Relaxed crystal structures

CuC (P6/mmm), relaxed in r2SCAN+rVV10:
{"group": "P6/mmm", "cell": {"a": 2.443, "c": 18.101}, "sites": [["Cu", "1a", 0, 0, 0], ["Cu", "1b", 0, 0, 0.5], ["Cu", "2e", 0, 0, 0.1315], ["C", "4h", "1/3", "2/3", 0.3176]]}

CuC (P-3m1), relaxed in r2SCAN+rVV10:
{"group": "P-3m1", "cell": {"a": 2.472, "c": 151.276}, "sites": [["Cu", "2d", "1/3", "2/3", 0.0069], ["Cu", "2c", 0, 0, 0.0206], ["Cu", "2d", "2/3", "1/3", 0.0344], ["Cu", "2d", "1/3", "2/3", 0.0481], ["Cu", "2c", 0, 0, 0.0619], ["Cu", "2d", "2/3", "1/3", 0.0756], ["Cu", "2d", "1/3", "2/3", 0.0894], ["Cu", "2c", 0, 0, 0.1032], ["Cu", "2d", "2/3", "1/3", 0.1169], ["Cu", "2d", "1/3", "2/3", 0.1307], ["Cu", "2c", 0, 0, 0.1444], ["Cu", "2d", "2/3", "1/3", 0.1582], ["Cu", "2d", "1/3", "2/3", 0.1719], ["Cu", "2c", 0, 0, 0.1857], ["Cu", "2d", "2/3", "1/3", 0.1994], ["Cu", "2d", "1/3", "2/3", 0.2132], ["Cu", "2c", 0, 0, 0.2269], ["Cu", "2d", "2/3", "1/3", 0.2407], ["Cu", "2d", "1/3", "2/3", 0.2544], ["Cu", "2c", 0, 0, 0.2681], ["C", "2c", 0, 0, 0.2899], ["C", "2d", "2/3", "1/3", 0.2899], ["C", "2c", 0, 0, 0.312], ["C", "2d", "1/3", "2/3", 0.312], ["C", "2c", 0, 0, 0.3342], ["C", "2d", "2/3", "1/3", 0.3342], ["C", "2c", 0, 0, 0.3563], ["C", "2d", "1/3", "2/3", 0.3563], ["C", "2c", 0, 0, 0.3784], ["C", "2d", "2/3", "1/3", 0.3784], ["C", "2c", 0, 0, 0.4005], ["C", "2d", "1/3", "2/3", 0.4005], ["C", "2c", 0, 0, 0.4226], ["C", "2d", "2/3", "1/3", 0.4226], ["C", "2c", 0, 0, 0.4447], ["C", "2d", "1/3", "2/3", 0.4447], ["C", "2c", 0, 0, 0.4668], ["C", "2d", "2/3", "1/3", 0.4668], ["C", "2c", 0, 0, 0.4889], ["C", "2d", "1/3", "2/3", 0.4889]]}

CuC (P-3m1), relaxed in r2SCAN+rVV10:
{"group": "P-3m1", "cell": {"a": 2.517, "c": 123.69}, "sites": [["Cu", "2d", "1/3", "2/3", 0.0083], ["Cu", "2c", 0, 0, 0.0249], ["Cu", "2d", "2/3", "1/3", 0.0415], ["Cu", "2d", "1/3", "2/3", 0.0581], ["Cu", "2c", 0, 0, 0.0748], ["Cu", "2d", "2/3", "1/3", 0.0914], ["Cu", "2d", "1/3", "2/3", 0.108], ["Cu", "2c", 0, 0, 0.1246], ["Cu", "2d", "2/3", "1/3", 0.1412], ["Cu", "2d", "1/3", "2/3", 0.1578], ["Cu", "2c", 0, 0, 0.1744], ["Cu", "2d", "2/3", "1/3", 0.1911], ["Cu", "2d", "1/3", "2/3", 0.2077], ["Cu", "2c", 0, 0, 0.2243], ["Cu", "2d", "2/3", "1/3", 0.2409], ["Cu", "2d", "1/3", "2/3", 0.2575], ["Cu", "2c", 0, 0, 0.2741], ["Cu", "2d", "2/3", "1/3", 0.2907], ["Cu", "2d", "1/3", "2/3", 0.3073], ["Cu", "2d", "2/3", "1/3", 0.324], ["C", "2d", "2/3", "1/3", 0.3404], ["C", "2c", 0, 0, 0.344], ["C", "2c", 0, 0, 0.3568], ["C", "2d", "1/3", "2/3", 0.3609], ["C", "2d", "1/3", "2/3", 0.3734], ["C", "2d", "2/3", "1/3", 0.3775], ["C", "2d", "2/3", "1/3", 0.39], ["C", "2c", 0, 0, 0.3941], ["C", "2c", 0, 0, 0.4066], ["C", "2d", "1/3", "2/3", 0.4107], ["C", "2d", "1/3", "2/3", 0.4232], ["C", "2d", "2/3", "1/3", 0.4273], ["C", "2d", "2/3", "1/3", 0.4398], ["C", "2c", 0, 0, 0.444], ["C", "2c", 0, 0, 0.4564], ["C", "2d", "1/3", "2/3", 0.4606], ["C", "2d", "1/3", "2/3", 0.473], ["C", "2d", "2/3", "1/3", 0.4772], ["C", "2d", "2/3", "1/3", 0.4896], ["C", "2c", 0, 0, 0.4938]]}

CuC (Cmce), relaxed in r2SCAN+rVV10:
{"group": "Cmce", "cell": {"a": 5.462, "b": 6.067, "c": 6.352}, "sites": [["Cu", "8f", 0, 0.2663, 0.2949], ["C", "8f", 0, 0.072, 0.0735]]}

CuC (Cmcm), relaxed in r2SCAN+rVV10:
{"group": "Cmcm", "cell": {"a": 2.713, "b": 12.421, "c": 2.504}, "sites": [["Cu", "4c", 0, 0.1828, 0.25], ["C", "4c", 0, 0.0215, 0.25]]}

CuC (R-3m), relaxed in r2SCAN+rVV10:
{"group": "R-3m", "cell": {"a": 2.471, "c": 183.595}, "sites": [["Cu", "6c", 0, 0, 0.017], ["Cu", "6c", 0, 0, 0.051], ["Cu", "6c", 0, 0, 0.0849], ["Cu", "6c", 0, 0, 0.2597], ["Cu", "6c", 0, 0, 0.2937], ["Cu", "6c", 0, 0, 0.3277], ["Cu", "6c", 0, 0, 0.3617], ["Cu", "6c", 0, 0, 0.3957], ["C", "6c", 0, 0, 0.1029], ["C", "6c", 0, 0, 0.1393], ["C", "6c", 0, 0, 0.1758], ["C", "6c", 0, 0, 0.194], ["C", "6c", 0, 0, 0.2122], ["C", "6c", 0, 0, 0.4362], ["C", "6c", 0, 0, 0.4545], ["C", "6c", 0, 0, 0.4909]]}
